Relaxed structures from a DFT study of the etch step (*Si)3SiH + CF2(g) → (*Si)2SiH-CF2-*Si (CF2 inserting into the Si-Si back bond) on Si(111), with one H on each top Si atom

They can include metastable forms and reference structures, such as a clean host or a free molecule. Learned potentials proposed many of the starting structures, and made any amorphous part.

A slab (CF2H18Si54), relaxed in r2SCAN+rVV10 with the first 27 atoms held:
75
Lattice="11.531 0 0 -5.7655 9.9861 0 0 0 25" pbc="T T F"
H 1.922 1.11 6
H 5.765 1.11 6
H 9.609 1.11 6
H 0 4.438 6
H 3.844 4.438 6
H 7.687 4.438 6
H -1.922 7.767 6
H 1.922 7.767 6
H 5.766 7.767 6
Si 1.922 1.11 7.496
Si 5.765 1.11 7.496
Si 9.609 1.11 7.496
Si 0 4.438 7.496
Si 3.844 4.438 7.496
Si 7.687 4.438 7.496
Si -1.922 7.767 7.496
Si 1.922 7.767 7.496
Si 5.766 7.767 7.496
Si 0 0 8.28
Si 3.844 0 8.28
Si 7.687 0 8.28
Si -1.922 3.329 8.28
Si 1.922 3.329 8.28
Si 5.766 3.329 8.28
Si -3.844 6.657 8.28
Si 0 6.657 8.28
Si 3.844 6.657 8.28
Si 0.001 0 10.629
Si 7.687 0 10.628
Si -1.921 3.329 10.629
Si 1.922 3.328 10.628
Si 5.766 3.333 10.631
Si -0.001 6.659 10.628
Si 3.848 6.656 10.631
Si 7.684 6.655 10.632
Si -1.921 9.984 10.628
Si 0.001 2.219 11.416
Si 3.845 2.217 11.41
Si 7.688 2.218 11.412
Si -1.921 5.548 11.414
Si 1.922 5.549 11.41
Si 5.766 5.548 11.439
Si -3.842 8.876 11.414
Si 0.001 8.876 11.417
Si 3.844 8.876 11.413
Si 0.001 2.219 13.767
Si 3.844 2.213 13.759
Si 7.69 2.219 13.762
Si -1.921 5.547 13.764
Si 1.918 5.55 13.759
Si 5.771 5.549 13.802
Si -3.843 8.876 13.764
Si 0.001 8.876 13.769
Si 3.846 8.877 13.762
Si 1.924 1.108 14.526
Si 5.769 1.111 14.527
Si 9.609 1.108 14.526
Si 0.001 4.438 14.526
Si 3.834 4.431 14.517
Si 7.699 4.431 14.539
Si -1.921 7.766 14.529
Si 1.926 7.767 14.527
Si 5.767 7.778 14.539
H 1.93 1.109 16.022
H 5.766 1.117 16.023
H 9.607 1.108 16.022
H 0.006 4.442 16.022
H 3.781 4.399 16.014
H 7.738 4.405 16.031
H -1.921 7.765 16.024
H 1.93 7.761 16.023
H 5.765 7.825 16.031
C 5.395 5.334 17.68
F 5.489 4.212 18.343
F 4.47 6.012 18.306

A slab (CF2H18Si54), relaxed in r2SCAN+rVV10 with the first 27 atoms held:
75
Lattice="11.531 0 0 -5.7655 9.9861 0 0 0 25" pbc="T T F"
H 1.922 1.11 6
H 5.765 1.11 6
H 9.609 1.11 6
H 0 4.438 6
H 3.844 4.438 6
H 7.687 4.438 6
H -1.922 7.767 6
H 1.922 7.767 6
H 5.766 7.767 6
Si 1.922 1.11 7.496
Si 5.765 1.11 7.496
Si 9.609 1.11 7.496
Si 0 4.438 7.496
Si 3.844 4.438 7.496
Si 7.687 4.438 7.496
Si -1.922 7.767 7.496
Si 1.922 7.767 7.496
Si 5.766 7.767 7.496
Si 0 0 8.28
Si 3.844 0 8.28
Si 7.687 0 8.28
Si -1.922 3.329 8.28
Si 1.922 3.329 8.28
Si 5.766 3.329 8.28
Si -3.844 6.657 8.28
Si 0 6.657 8.28
Si 3.844 6.657 8.28
Si -0.001 0.001 10.624
Si 7.689 0.001 10.624
Si 3.844 0.052 10.643
Si 1.93 3.326 10.647
Si 5.759 3.327 10.647
Si 9.61 3.316 10.631
Si -3.831 6.65 10.614
Si -0.011 6.649 10.614
Si 3.844 6.668 10.624
Si 0.006 2.215 11.427
Si 7.683 2.214 11.427
Si -1.921 5.531 11.418
Si 1.921 5.554 11.389
Si 5.769 5.556 11.389
Si -3.831 8.874 11.359
Si -0.011 8.873 11.358
Si 3.844 8.882 11.418
Si 3.845 2.269 11.555
Si 1.865 5.592 13.723
Si 5.824 5.593 13.722
Si -3.824 8.828 13.679
Si -0.018 8.827 13.678
Si 0.017 2.189 13.78
Si 7.672 2.188 13.78
Si -1.921 5.497 13.77
Si 3.844 8.868 13.77
Si 3.846 2.027 13.972
Si 9.611 1.102 14.534
Si 0.015 4.409 14.547
Si 7.674 4.408 14.547
Si -1.921 7.728 14.491
Si 1.876 7.79 14.482
Si 5.813 7.791 14.483
Si 1.864 0.965 14.556
Si 5.826 0.963 14.555
Si 3.844 5.159 14.83
C 3.849 3.382 15.402
H 1.768 0.797 16.033
H 5.922 0.794 16.032
H 9.611 1.097 16.029
H 0.02 4.443 16.039
H 7.672 4.443 16.039
H -1.92 7.786 15.984
H 1.821 7.782 15.974
H 5.867 7.782 15.975
H 3.845 5.998 16.066
F 2.752 3.158 16.234
F 4.952 3.162 16.226

A slab (CF2H18Si54), relaxed in r2SCAN+rVV10 with the first 27 atoms held:
75
Lattice="11.531 0 0 -5.7655 9.9861 0 0 0 25" pbc="T T F"
H 1.922 1.11 6
H 5.766 1.11 6
H 9.609 1.11 6
H 0 4.438 6
H 3.844 4.438 6
H 7.687 4.438 6
H -1.922 7.767 6
H 1.922 7.767 6
H 5.766 7.767 6
Si 1.922 1.11 7.496
Si 5.766 1.11 7.496
Si 9.609 1.11 7.496
Si 0 4.438 7.496
Si 3.844 4.438 7.496
Si 7.687 4.438 7.496
Si -1.922 7.767 7.496
Si 1.922 7.767 7.496
Si 5.766 7.767 7.496
Si 0 0 8.28
Si 3.844 0 8.28
Si 7.687 0 8.28
Si -1.922 3.329 8.28
Si 1.922 3.329 8.28
Si 5.766 3.329 8.28
Si -3.844 6.658 8.28
Si 0 6.658 8.28
Si 3.844 6.658 8.28
Si 7.698 0.007 10.631
Si 11.529 0 10.624
Si 1.914 3.323 10.624
Si 5.765 3.336 10.646
Si 9.609 3.327 10.624
Si 7.642 6.631 10.643
Si 0.001 6.671 10.613
Si 3.849 6.653 10.647
Si -1.908 9.978 10.613
Si -0.004 2.217 11.418
Si 3.84 2.213 11.389
Si 7.69 2.225 11.428
Si 1.915 5.545 11.389
Si -1.925 5.558 11.361
Si -3.835 8.868 11.359
Si 0.016 8.884 11.418
Si 3.85 8.875 11.428
Si 5.722 5.522 11.556
Si 3.834 2.146 13.723
Si -1.889 5.588 13.681
Si 1.853 5.574 13.722
Si -3.79 8.884 13.679
Si 0.007 2.222 13.769
Si 7.707 2.249 13.781
Si 0.045 8.903 13.77
Si 3.875 8.877 13.781
Si 5.932 5.644 13.973
Si 1.925 1.058 14.485
Si 5.785 1.136 14.549
Si 9.616 1.113 14.536
Si -0.044 4.465 14.484
Si -1.886 7.787 14.494
Si 1.952 7.767 14.549
Si 7.842 4.46 14.561
Si 5.862 7.891 14.556
Si 3.218 4.076 14.829
C 4.757 4.963 15.402
H 1.956 1.012 15.978
H 5.756 1.121 16.04
H 9.622 1.116 16.031
H -0.063 4.517 15.978
H 8.033 4.46 16.039
H 1.921 7.745 16.04
H -1.933 7.759 15.987
H 5.96 8.056 16.033
H 2.496 3.658 16.068
F 5.499 4.118 16.228
F 4.4 6.023 16.235
